Relaxed structures from a DFT study of Se on O's site at the I1 stacking fault on (0001) in ZnO (P63mc)

They can include metastable forms and reference structures, such as a clean host or a free molecule. Learned potentials proposed many of the starting structures, and made any amorphous part.

A guest at one site (O107SeZn108), relaxed in r2SCAN:
216
Lattice="9.7068 -5.6042 0 0 11.2085 0 -1.6178 0.934 23.4646" pbc="T T T"
O 4.853 -2.802 1.949
Se 1.617 2.802 1.934
O 8.089 2.802 1.949
O 7.984 -2.82 1.971
O 3.303 -0.082 1.972
O 6.505 -0.02 1.972
O 4.958 2.784 1.972
O 6.437 5.585 1.972
O -0.037 5.704 1.971
O 3.272 5.704 1.971
O 1.618 8.445 1.972
O -0.068 11.127 1.971
Zn 4.923 -0.978 2.616
Zn 8.129 -0.957 2.597
Zn 1.617 -0.888 2.597
Zn 6.543 1.83 2.616
Zn 4.813 4.647 2.597
Zn 8.019 4.627 2.616
Zn 6.398 7.434 2.616
Zn -0.003 7.554 2.616
Zn 3.238 7.554 2.616
Zn 9.428 -3.897 2.732
Zn 3.514 1.707 2.732
Zn 1.618 4.992 2.732
O 1.618 -0.928 4.584
O 4.865 -0.942 4.595
O 8.094 -0.937 4.584
O 6.484 1.862 4.595
O 4.848 4.667 4.584
O 8.077 4.662 4.595
O -0.001 7.487 4.595
O 3.237 7.487 4.595
O 6.458 7.466 4.595
O -0.054 1.837 4.679
O 3.289 1.837 4.679
O 1.618 4.732 4.679
Zn 4.853 -2.802 5.239
Zn 6.478 -0.004 5.223
Zn 1.617 2.802 5.153
Zn 8.089 2.802 5.239
Zn 6.465 5.601 5.223
Zn 1.618 8.413 5.223
Zn 8.052 -2.786 5.258
Zn 3.24 -0.04 5.257
Zn 4.89 2.818 5.257
Zn -0.032 5.628 5.257
Zn 3.267 5.628 5.257
Zn -0.005 11.169 5.257
O 4.853 -2.802 7.21
O 8.077 -2.796 7.225
O 3.236 -0.014 7.225
O 6.472 -0.001 7.199
O 1.617 2.802 7.157
O 4.865 2.808 7.225
O 8.089 2.802 7.21
O -0.012 5.612 7.225
O 3.246 5.612 7.225
O 6.47 5.604 7.199
O 1.617 8.407 7.199
O -0.001 11.195 7.225
Zn 4.862 -0.935 7.84
Zn 8.083 -0.931 7.849
Zn 0.007 1.873 7.805
Zn 3.227 1.873 7.803
Zn 6.476 1.861 7.84
Zn 1.617 4.661 7.805
Zn 4.859 4.674 7.847
Zn 8.081 4.669 7.84
Zn 0.003 7.48 7.84
Zn 3.233 7.48 7.84
Zn 6.466 7.466 7.84
Zn 1.617 10.268 7.847
O 4.857 -0.933 9.811
O 8.088 -0.934 9.818
O 0.002 1.869 9.787
O 3.233 1.87 9.785
O 6.473 1.864 9.811
O 1.617 4.668 9.787
O 4.854 4.672 9.816
O 8.086 4.669 9.811
O 0.002 7.474 9.811
O 3.235 7.475 9.811
O 6.47 7.47 9.811
O 1.617 10.273 9.816
Zn 4.854 -2.801 10.435
Zn 8.094 -2.806 10.428
Zn -0.002 0.007 10.426
Zn 3.236 0.007 10.423
Zn 6.472 -0.001 10.443
Zn 1.617 2.803 10.42
Zn 4.848 2.798 10.423
Zn 8.089 2.801 10.435
Zn 0.006 5.602 10.428
Zn 3.229 5.603 10.426
Zn 6.471 5.604 10.44
Zn 1.618 8.407 10.44
O 4.854 -2.801 12.412
O 8.091 -2.804 12.408
O -0.001 0.003 12.406
O 3.235 0.002 12.403
O 6.473 -0.001 12.419
O 1.617 2.803 12.401
O 4.851 2.801 12.403
O 8.088 2.801 12.412
O 0.002 5.603 12.408
O 3.232 5.603 12.406
O 6.471 5.604 12.416
O 1.618 8.406 12.416
Zn 8.089 -4.67 13.037
Zn 3.236 -1.864 13.032
Zn 6.474 -1.872 13.037
Zn 1.618 0.936 13.03
Zn 4.852 0.935 13.029
Zn 8.094 0.933 13.037
Zn 0.001 3.735 13.035
Zn 3.234 3.735 13.03
Zn 6.468 3.733 13.032
Zn 1.617 6.538 13.037
Zn 4.85 6.538 13.029
Zn -0.001 9.343 13.029
O 8.087 -4.67 15.011
O 3.236 -1.867 15.004
O 6.471 -1.871 15.011
O 1.62 0.935 15.005
O 4.851 0.935 15.001
O 8.091 0.935 15.011
O 0 3.736 15.012
O 3.235 3.734 15.005
O 6.47 3.735 15.004
O 1.616 6.539 15.011
O 4.853 6.539 15.001
O -0.001 9.34 15.001
Zn 8.089 -2.803 15.636
Zn 3.238 -0.001 15.63
Zn 6.468 0.002 15.621
Zn 1.619 2.801 15.634
Zn 4.855 2.8 15.63
Zn 8.089 2.807 15.63
Zn 0 5.605 15.636
Zn 3.238 5.605 15.622
Zn 6.466 5.602 15.629
Zn 1.617 8.411 15.629
Zn 4.849 8.404 15.63
Zn 0.001 11.206 15.622
O 8.086 -2.804 17.614
O 3.244 -0.004 17.602
O 6.464 0.004 17.592
O 1.621 2.8 17.612
O 4.861 2.796 17.602
O 8.09 2.813 17.603
O 0 5.608 17.614
O 3.242 5.607 17.593
O 6.462 5.6 17.602
O 1.617 8.417 17.602
O 4.845 8.4 17.603
O 0 11.201 17.593
Zn 3.235 -1.868 18.242
Zn 6.456 -1.861 18.211
Zn 1.619 0.918 18.212
Zn 4.854 0.934 18.243
Zn 8.075 0.943 18.211
Zn 0 3.736 18.225
Zn 3.25 3.743 18.212
Zn 6.471 3.736 18.242
Zn 1.631 6.548 18.211
Zn 4.853 6.538 18.243
Zn 8.087 6.522 18.211
Zn 0 9.341 18.243
O 3.235 -1.868 20.215
O 6.443 -1.853 20.182
O 1.618 0.903 20.183
O 4.853 0.934 20.217
O 8.061 0.95 20.182
O 0 3.736 20.213
O 6.471 3.736 20.215
O 3.263 3.752 20.183
O 4.854 6.538 20.217
O 8.088 6.506 20.182
O 1.645 6.554 20.182
O 0 9.34 20.217
Zn 8.047 -2.826 20.738
Zn 1.659 2.778 20.739
Zn 0 5.652 20.738
Zn 3.238 -0.003 20.847
Zn 4.857 2.801 20.847
Zn 8.088 2.806 20.847
Zn 6.468 5.602 20.847
Zn 1.618 8.41 20.847
Zn 4.85 8.405 20.847
Zn 0 0 20.853
Zn 6.471 0 20.853
Zn 3.235 5.604 20.853
O 8.032 -2.835 22.704
O 1.674 2.769 22.705
O 0 5.67 22.704
O 0 0.023 22.832
O 3.247 0.001 22.821
O 6.491 -0.012 22.832
O 4.859 2.792 22.821
O 8.095 2.812 22.82
O 3.215 5.593 22.832
O 6.459 5.605 22.821
O 1.611 8.416 22.821
O 4.848 8.396 22.82
Zn 0 3.736 23.049
Zn 3.235 -1.868 23.439
Zn 6.471 3.736 23.439
Zn 8.076 -4.655 23.455
Zn 6.477 -1.887 23.455
Zn 1.631 0.949 23.455
Zn 4.868 0.925 23.454
Zn 3.229 3.717 23.455
Zn -1.598 6.542 23.455
Zn 1.598 6.542 23.455
Zn 4.838 6.53 23.454
Zn 0 9.358 23.454

A guest at one site (O107SeZn108), relaxed in r2SCAN:
216
Lattice="9.7068 -5.6042 0 0 11.2085 0 -1.6178 0.934 23.4646" pbc="T T T"
Zn 8.016 -2.763 0.009
Zn 9.637 0.044 0.009
Zn 8.161 2.841 0.009
Zn 6.54 5.648 0.009
Zn 1.615 8.325 0.009
Zn 4.856 8.325 0.009
Zn 3.235 -0.321 0.126
Zn 1.339 2.963 0.125
Zn 5.132 2.963 0.126
O 8.076 -2.796 1.988
O 0.005 0.003 1.977
O 6.466 0.003 1.978
O 8.102 2.809 1.988
O -0.012 5.612 1.988
O 3.235 5.598 1.977
O 6.483 5.612 1.988
O 1.616 8.392 1.988
O 4.854 8.392 1.988
O 3.235 -0.062 2.073
O 1.563 2.833 2.072
O 4.907 2.833 2.073
Zn 3.235 1.868 2.547
Zn 6.471 -3.736 2.632
Zn 8.083 -0.93 2.617
Zn 8.095 4.674 2.616
Zn 0 7.472 2.632
Zn 3.235 7.465 2.616
Zn 4.885 -0.958 2.651
Zn -0.037 1.852 2.651
Zn 6.507 1.852 2.651
Zn 1.613 4.71 2.651
Zn 4.857 4.71 2.651
Zn 1.585 10.251 2.651
O 6.471 -3.736 4.603
O 4.864 -0.941 4.618
O 8.088 -0.934 4.593
O -0.012 1.862 4.618
O 3.235 1.868 4.551
O 6.483 1.862 4.618
O 1.616 4.683 4.618
O 4.854 4.684 4.618
O 8.089 4.671 4.592
O 0 7.472 4.603
O 3.235 7.471 4.592
O 1.606 10.267 4.618
Zn 8.084 -2.796 5.233
Zn 3.235 0.009 5.197
Zn 6.477 -0.003 5.241
Zn 1.625 2.798 5.199
Zn 4.845 2.798 5.197
Zn 8.094 2.809 5.233
Zn -0.008 5.605 5.233
Zn 3.235 5.611 5.241
Zn 6.479 5.606 5.233
Zn 1.62 8.399 5.233
Zn 4.85 8.398 5.233
Zn -0.006 11.206 5.241
O 8.088 -2.8 7.205
O -0.002 0 7.21
O 3.235 0.003 7.179
O 6.473 -0.001 7.21
O 1.619 2.801 7.181
O 4.85 2.8 7.179
O 8.091 2.805 7.204
O -0.003 5.604 7.205
O 3.234 5.605 7.21
O 6.474 5.604 7.205
O 1.619 8.403 7.205
O 4.852 8.403 7.204
Zn 6.471 -3.736 7.828
Zn 1.624 -0.932 7.816
Zn 4.846 -0.932 7.816
Zn 8.089 -0.934 7.832
Zn 0.005 1.873 7.821
Zn 3.235 1.868 7.813
Zn 6.466 1.873 7.816
Zn 1.616 4.663 7.821
Zn 4.854 4.663 7.816
Zn 8.09 4.67 7.832
Zn -0.001 7.472 7.828
Zn 3.235 7.471 7.832
O 6.472 -3.735 9.8
O 1.619 -0.932 9.79
O 4.85 -0.933 9.79
O 8.09 -0.935 9.803
O 0.002 1.87 9.796
O 3.235 1.868 9.789
O 6.468 1.87 9.79
O 1.617 4.667 9.796
O 4.852 4.668 9.79
O 8.09 4.67 9.803
O -0.001 7.471 9.8
O 3.236 7.471 9.803
Zn 4.854 -2.799 10.42
Zn 8.091 -2.803 10.425
Zn 0.003 0.001 10.42
Zn 3.235 0.001 10.42
Zn 6.469 0.001 10.412
Zn 1.619 2.801 10.425
Zn 4.851 2.802 10.42
Zn 8.086 2.8 10.42
Zn 0.002 5.603 10.425
Zn 3.236 5.601 10.42
Zn 6.468 5.603 10.417
Zn 1.617 8.41 10.417
O 4.853 -2.801 12.397
O 8.089 -2.801 12.404
O 0.002 -0.002 12.4
O 3.234 -0.001 12.399
O 6.472 -0.001 12.39
O 1.618 2.801 12.406
O 4.853 2.804 12.399
O 8.087 2.801 12.397
O -0.001 5.603 12.404
O 3.238 5.603 12.4
O 6.468 5.603 12.394
O 1.617 8.409 12.394
Zn 6.468 -1.865 13.023
Zn 1.617 0.932 13.028
Zn 4.856 0.932 13.014
Zn 8.084 0.935 13.023
Zn 0 3.736 13.029
Zn 3.237 3.737 13.028
Zn 6.473 3.738 13.023
Zn 1.619 6.543 13.015
Zn 4.856 6.541 13.023
Zn 8.085 6.535 13.015
Zn -0.001 9.336 13.023
Zn 3.235 9.337 13.023
O 6.463 -1.862 14.996
O 1.617 0.93 15.006
O 4.859 0.93 14.985
O 8.079 0.938 14.996
O -0.003 3.738 15.007
O 3.239 3.738 15.006
O 6.479 3.742 14.996
O 1.618 6.546 14.986
O 4.862 6.543 14.996
O 8.082 6.534 14.986
O 0 9.33 14.996
O 3.234 9.331 14.996
Zn 4.853 -2.802 15.635
Zn 8.074 -2.809 15.604
Zn 3.249 -0.009 15.605
Zn 6.47 0 15.637
Zn 1.618 2.802 15.618
Zn 4.868 2.795 15.605
Zn 8.088 2.802 15.635
Zn -0.002 5.62 15.604
Zn 3.237 5.62 15.605
Zn 6.471 5.605 15.637
Zn 1.617 8.406 15.637
Zn -0.014 11.199 15.605
O 4.853 -2.802 17.608
O 8.061 -2.817 17.575
O 3.263 -0.016 17.576
O 6.471 0 17.611
O 1.618 2.802 17.606
O 4.881 2.787 17.576
O 8.089 2.802 17.608
O -0.001 5.636 17.575
O 3.236 5.636 17.576
O 6.47 5.604 17.61
O 1.618 8.407 17.61
O -0.027 11.193 17.576
Zn 1.618 0.887 18.132
Zn -0.042 3.76 18.132
Zn 3.277 3.76 18.132
Zn 8.089 -4.67 18.246
Zn 6.467 -1.867 18.24
Zn 4.853 0.934 18.247
Zn 8.086 0.937 18.24
Zn 6.475 3.738 18.24
Zn 1.618 6.538 18.246
Zn 4.856 6.541 18.24
Zn -0.001 9.337 18.24
Zn 3.236 9.337 18.24
O 1.617 0.869 20.098
O -0.057 3.769 20.097
O 3.292 3.769 20.098
O 8.109 -4.658 20.225
O 6.465 -1.857 20.214
O 4.833 0.946 20.226
O 8.077 0.934 20.214
O 6.476 3.747 20.214
O 1.617 6.515 20.225
O 4.865 6.538 20.214
O 0.006 9.331 20.214
O 3.229 9.331 20.214
Zn 1.617 2.803 20.442
Zn 4.853 -2.802 20.832
Zn 8.095 -2.783 20.848
Zn 0.019 -0.004 20.848
Zn 3.216 -0.004 20.849
Zn 6.456 0.009 20.848
Zn 4.847 2.822 20.849
Zn 8.089 2.802 20.832
Zn -0.014 5.59 20.848
Zn 3.249 5.59 20.848
Zn 6.486 5.613 20.848
Zn 1.617 8.389 20.848
O 4.853 -2.802 22.807
O 7.984 -2.784 22.829
O 3.272 -0.099 22.829
O 6.437 0.02 22.83
Se 1.618 2.803 22.792
O 4.958 2.82 22.829
O 8.089 2.802 22.807
O 6.505 5.624 22.83
O -0.068 5.686 22.829
O 3.303 5.686 22.829
O 1.618 8.368 22.83
O -0.037 11.109 22.829
Zn -1.578 0.958 23.455
Zn 4.813 0.957 23.455
Zn 1.618 6.493 23.455
